Relaxed crystal structures

Ti2ZnC (P63/mmc), relaxed in r2SCAN:
{"group": "P6_3/mmc", "cell": {"a": 3.042, "c": 13.662}, "sites": [["Ti", "4f", "1/3", "2/3", 0.5846], ["Zn", "2c", "1/3", "2/3", 0.25], ["C", "2a", 0, 0, 0]]}
